Relaxed structures: I4/mmm In(101) on R-3c InF3(01-12)

6 cells of In(101) on 2 of InF3(01-12), with [1-3-1] along [01-1-1]; the film is strained by +2.0% and +0.1% in the plane and −1.7% along its normal. The learned potential PET-MAD placed the film on the substrate, for up to three pairs of terminations. DFT then relaxed up to 6 Å on each side of the interface, with the rest of the substrate held and the rest of the film rigid, and the same atoms of each slab alone.

The interface (F60In50), relaxed in r2SCAN+rVV10:
110
Lattice="0 5.7461 0 -10.1654 0 0 0 0 44.8" pbc="T T F"
F -8.516 5.462 6.884
F -3.433 5.462 6.884
F -5.899 0.676 8.145
F -0.817 0.676 8.145
F -6.616 3.515 8.055
F -1.533 3.515 8.055
In -7.623 5.303 8.608
In -2.54 5.303 8.608
In -5.114 2.406 8.856
In -0.031 2.406 8.856
F -8.46 1.412 9.263
F -3.377 1.412 9.263
F -9.242 4.131 9.334
F -4.16 4.131 9.334
F -6.916 5.039 10.575
F -1.833 5.039 10.575
F -5.972 2.148 10.699
F -0.889 2.148 10.699
F -9.293 0.093 11.934
F -4.21 0.093 11.934
F -8.513 2.967 11.938
F -3.43 2.967 11.938
In -5.083 1.875 12.539
In 0 1.875 12.539
In -7.624 4.748 12.539
In -2.541 4.748 12.539
F -6.756 0.795 13.138
F -1.673 0.795 13.138
F -5.951 3.668 13.138
F -0.868 3.668 13.138
F -9.36 1.563 14.431
F -4.277 1.563 14.431
F -8.43 4.436 14.431
F -3.347 4.436 14.431
F -6.756 2.33 15.723
F -1.673 2.33 15.723
F -5.951 5.204 15.723
F -0.868 5.204 15.723
In -5.083 1.25 16.323
In 0 1.25 16.323
In -7.624 4.123 16.323
In -2.541 4.123 16.323
F -8.492 0.17 16.923
F -3.409 0.17 16.923
F -9.297 3.043 16.923
F -4.215 3.043 16.923
F -5.888 0.938 18.215
F -0.806 0.938 18.215
F -6.819 3.811 18.215
F -1.736 3.811 18.215
F -8.492 1.705 19.508
F -3.409 1.705 19.508
F -9.297 4.579 19.508
F -4.215 4.579 19.508
In -10.155 0.621 20.134
In -5.077 0.619 20.121
In -7.622 3.498 20.08
In -2.537 3.496 20.069
F -5.965 2.407 20.674
F -0.883 2.409 20.688
F -6.763 5.291 20.673
F -1.665 5.275 20.684
F -8.467 3.216 21.949
F -3.39 3.232 21.931
F -9.444 0.362 22.096
F -4.346 0.367 22.067
F -1.723 1.077 23.14
F -5.858 3.88 23.081
F -6.793 1.092 23.193
F -0.74 3.852 23.233
In -2.476 2.874 23.727
In -7.534 2.898 23.756
In -5.141 5.691 23.949
In -0.074 5.74 24.001
F -3.268 4.668 24.431
F -4.198 1.908 24.517
F -8.307 4.715 24.458
F -9.201 1.98 24.637
F -1.901 2.51 25.75
F -6.719 2.912 25.75
In -6.466 5.114 26.377
In -1.005 5.537 26.647
In -4.219 2.347 26.848
In -9.885 2.772 26.826
In -3.668 5.208 27.699
In -8.567 0.23 28.106
In -0.961 1.238 29.783
In -6.035 4.647 29.83
In -7.258 1.881 30.095
In -9.541 4.003 30.108
In -4.124 1.452 30.154
In -2.514 4.145 30.215
In -9.167 2.312 32.703
In -5.779 2.312 32.703
In -2.39 2.312 32.703
In -7.473 5.184 32.703
In -4.085 5.184 32.703
In -0.696 5.184 32.703
In -9.145 0.388 35.282
In -5.756 0.388 35.282
In -2.368 0.388 35.282
In -7.45 3.261 35.282
In -4.062 3.261 35.282
In -0.674 3.261 35.282
In -7.43 1.324 37.962
In -4.041 1.324 37.962
In -0.653 1.324 37.962
In -9.124 4.197 37.962
In -5.736 4.197 37.962
In -2.347 4.197 37.962

The strained slab of I4/mmm In(101) alone (In30), relaxed in r2SCAN+rVV10:
30
Lattice="0 5.7461 0 -10.1654 0 0 0 0 24" pbc="T T F"
In -9.088 0.543 6.694
In -5.699 0.543 6.694
In -2.311 0.543 6.694
In -7.394 3.416 6.694
In -4.005 3.416 6.694
In -0.617 3.416 6.694
In -7.381 1.581 9.391
In -3.992 1.581 9.391
In -0.604 1.581 9.391
In -9.075 4.454 9.391
In -5.687 4.454 9.391
In -2.298 4.454 9.391
In -9.07 2.384 11.985
In -5.682 2.384 11.985
In -2.293 2.384 11.985
In -7.376 5.257 11.985
In -3.988 5.257 11.985
In -0.599 5.257 11.985
In -9.048 0.461 14.564
In -5.659 0.461 14.564
In -2.271 0.461 14.564
In -7.353 3.333 14.564
In -3.965 3.333 14.564
In -0.577 3.333 14.564
In -7.333 1.397 17.244
In -3.944 1.397 17.244
In -0.556 1.397 17.244
In -9.027 4.27 17.244
In -5.638 4.27 17.244
In -2.25 4.27 17.244
